Relaxed crystal structures

ThGe2 (Cmcm), relaxed in r2SCAN:
{"group": "Cmcm", "cell": {"a": 4.144, "b": 17.142, "c": 3.984}, "sites": [["Th", "4c", 0, 0.1095, 0.25], ["Ge", "4c", 0, 0.4536, 0.25], ["Ge", "4c", 0, 0.749, 0.25]]}

YPb2 (Cmcm), relaxed in r2SCAN:
{"group": "Cmcm", "cell": {"a": 4.515, "b": 16.888, "c": 4.492}, "sites": [["Y", "4c", 0, 0.0971, 0.25], ["Pb", "4c", 0, 0.4342, 0.25], ["Pb", "4c", 0, 0.7479, 0.25]]}

LuGe2 (Cmcm), relaxed in r2SCAN:
{"group": "Cmcm", "cell": {"a": 3.949, "b": 15.868, "c": 3.845}, "sites": [["Lu", "4c", 0, 0.1051, 0.25], ["Ge", "4c", 0, 0.4482, 0.25], ["Ge", "4c", 0, 0.7465, 0.25]]}

LuSi2 (Cmcm), relaxed in r2SCAN:
{"group": "Cmcm", "cell": {"a": 3.781, "b": 15.864, "c": 3.728}, "sites": [["Lu", "4c", 0, 0.1066, 0.25], ["Si", "4c", 0, 0.4554, 0.25], ["Si", "4c", 0, 0.7478, 0.25]]}
